Relaxed point defects in Zr2P2O9 (Cmce)

Each is one defect in a periodic cell, named by the atoms that it adds and removes. Nearby atoms may have rearranged, and its site needn't be the most stable one. Unless it was free, the lattice is the bulk crystal's, which may come from another functional.

One interstitial He atom (HeO54P12Zr12), relaxed in r2SCAN with the lattice free:
79
Lattice="0 -8.7024 0 -10.0017 -13.0537 0.0153 -9.9835 -13.0536 -11.9105" pbc="T T T"
O -16.671 -30.462 -11.898
Zr -13.308 -24.315 -11.169
Zr -9.976 -19.958 -11.173
Zr -16.646 -28.673 -11.15
O -18.813 -28.775 -10.871
O -17.815 -24.473 -10.906
O -15.477 -24.443 -10.892
O -14.477 -20.137 -10.911
O -12.138 -20.034 -10.883
O -11.148 -15.772 -10.915
O -13.197 -22.292 -10.493
O -16.618 -26.662 -10.427
O -9.936 -17.952 -10.45
P -16.642 -25.179 -10.157
P -13.283 -20.822 -10.175
P -9.973 -16.473 -10.165
O -16.664 -29.274 -9.168
O -13.326 -24.889 -9.179
O -9.984 -20.55 -9.189
He -14.995 -22.751 -8.928
O -16.663 -24.889 -8.677
O -13.325 -20.572 -8.688
O -10.004 -16.199 -8.682
P -13.347 -25.179 -7.698
P -10.015 -20.824 -7.706
P -6.705 -16.471 -7.696
O -13.373 -17.959 -7.429
O -10.052 -13.601 -7.421
O -6.791 -9.238 -7.378
O -14.512 -24.443 -6.964
O -11.177 -20.073 -6.984
O -8.84 -20.123 -6.956
O -7.85 -15.683 -6.988
O -15.513 -28.84 -6.945
O -12.174 -24.473 -6.949
Zr -13.343 -19.97 -6.706
Zr -10.012 -15.607 -6.698
Zr -6.68 -11.261 -6.702
O -13.318 -21.759 -5.958
O -9.976 -17.4 -5.955
O -6.657 -13.048 -5.949
Zr -13.344 -23.547 -5.2
Zr -10.007 -19.192 -5.209
Zr -6.676 -14.84 -5.207
O -12.174 -19.045 -4.954
O -5.509 -10.332 -4.963
O -11.18 -14.724 -4.921
O -8.842 -14.687 -4.946
O -7.847 -10.387 -4.917
O -4.51 -6.021 -4.947
O -13.365 -25.557 -4.483
O -10.042 -21.2 -4.488
O -6.718 -16.853 -4.494
P -13.345 -18.336 -4.205
P -10.014 -13.977 -4.2
P -6.682 -9.629 -4.208
O -10.015 -18.599 -3.228
O -6.675 -14.264 -3.222
O -3.357 -9.901 -3.236
O -9.991 -14.248 -2.717
O -6.647 -9.9 -2.725
O -3.329 -5.561 -2.739
P -3.323 -9.63 -1.752
P -9.992 -18.328 -1.745
P -6.661 -13.985 -1.74
O -9.965 -16.849 -1.457
O -6.641 -12.504 -1.462
O -3.287 -8.151 -1.467
O -8.826 -19.075 -1.024
O -7.832 -14.694 -0.991
O -5.494 -14.724 -1.013
O -2.158 -10.387 -1.043
O -4.495 -10.333 -0.997
O -1.162 -5.985 -1.014
Zr -3.328 -6.138 -0.754
Zr -9.999 -14.841 -0.736
Zr -6.662 -10.494 -0.745
O -3.347 -13.049 -0.011
O -0.028 -8.697 -0.006

One O vacancy (O71P16Zr16), relaxed in r2SCAN:
103
Lattice="6.6655 -8.7037 0 0 -17.4073 0 0 0 -11.9245" pbc="T T T"
O 0 0.002 -11.899
Zr 3.318 -19.962 -11.177
Zr 0 -15.613 -11.174
Zr 3.347 -11.258 -11.177
Zr 0 -6.899 -11.18
O 5.497 -20.099 -10.916
O 2.166 -15.75 -10.908
O 4.504 -15.74 -10.903
O 1.169 -11.395 -10.916
O 5.495 -11.388 -10.922
O 2.162 -7.037 -10.903
O 4.5 -7.046 -10.908
O 1.17 -2.684 -10.922
O 3.345 -17.952 -10.457
O 0 -13.597 -10.456
O 3.321 -9.249 -10.457
O 0 -4.888 -10.464
P 3.335 -16.474 -10.172
P 0 -12.118 -10.176
P 3.33 -7.77 -10.172
P 0 -3.402 -10.178
O 3.333 -20.555 -9.193
O 0 -16.144 -9.17
O 3.333 -11.851 -9.193
O 0 -7.504 -9.198
O 3.324 -16.2 -8.689
O 0 -11.839 -8.69
O 3.342 -7.496 -8.689
O 0 -3.131 -8.694
P 3.341 -20.832 -7.71
P 0 -16.487 -7.706
P 3.324 -12.128 -7.71
P 0 -7.762 -7.714
O 0 -0.562 -7.477
O 3.305 -13.609 -7.425
O 0 -9.245 -7.424
O 3.361 -4.905 -7.425
O 2.167 -20.119 -6.97
O 4.509 -20.099 -6.978
O 5.498 -15.74 -6.982
O 2.157 -11.395 -6.978
O 4.499 -11.415 -6.97
O 1.168 -7.036 -6.982
O 5.503 -24.49 -6.929
O 1.163 -15.786 -6.929
Zr 3.345 -15.618 -6.706
Zr 0 -11.227 -6.712
Zr 3.321 -6.915 -6.706
Zr 0 -2.543 -6.676
O 3.364 -17.405 -5.97
O 3.301 -8.701 -5.97
O 0 -4.353 -5.958
O 0 -13.065 -5.94
Zr 3.298 -19.194 -5.212
Zr 0 -14.814 -5.246
Zr 3.368 -10.491 -5.212
Zr 0 -6.134 -5.207
O 5.498 -19.064 -4.956
O 1.168 -10.36 -4.956
O 5.502 -10.296 -4.977
O 1.164 -1.592 -4.977
O 2.156 -14.736 -4.933
O 4.496 -14.705 -4.947
O 2.17 -6.002 -4.947
O 4.51 -6.032 -4.933
O 3.362 -21.214 -4.5
O 3.304 -12.51 -4.5
O 0 -8.152 -4.504
P 0 -0.694 -4.27
P 3.324 -13.987 -4.208
P 0 -9.633 -4.218
P 3.342 -5.283 -4.208
O 3.345 -18.599 -3.237
O 0 -14.39 -3.228
O 3.32 -9.895 -3.237
O 0 -5.556 -3.227
O 0 -1.093 -2.764
O 3.33 -14.257 -2.726
O 0 -9.903 -2.734
O 3.335 -5.553 -2.726
P 3.342 -18.328 -1.754
P 0 -14.01 -1.76
P 3.324 -9.624 -1.754
P 0 -5.266 -1.748
O 3.348 -16.848 -1.466
O 0 -12.521 -1.544
O 3.317 -8.145 -1.466
O 0 -3.783 -1.482
O 5.496 -23.417 -1.004
O 4.503 -19.064 -1.016
O 2.166 -19.049 -1.027
O 1.169 -14.714 -1.004
O 5.497 -14.694 -1.009
O 2.163 -10.36 -1.016
O 4.5 -10.345 -1.027
O 1.168 -5.99 -1.009
Zr 0 -1.755 -0.817
Zr 3.335 -14.84 -0.74
Zr 0 -10.492 -0.75
Zr 3.331 -6.137 -0.74
O 3.338 -21.753 -0.001
O 3.328 -13.049 -0.001
O 0 -8.696 -0.014
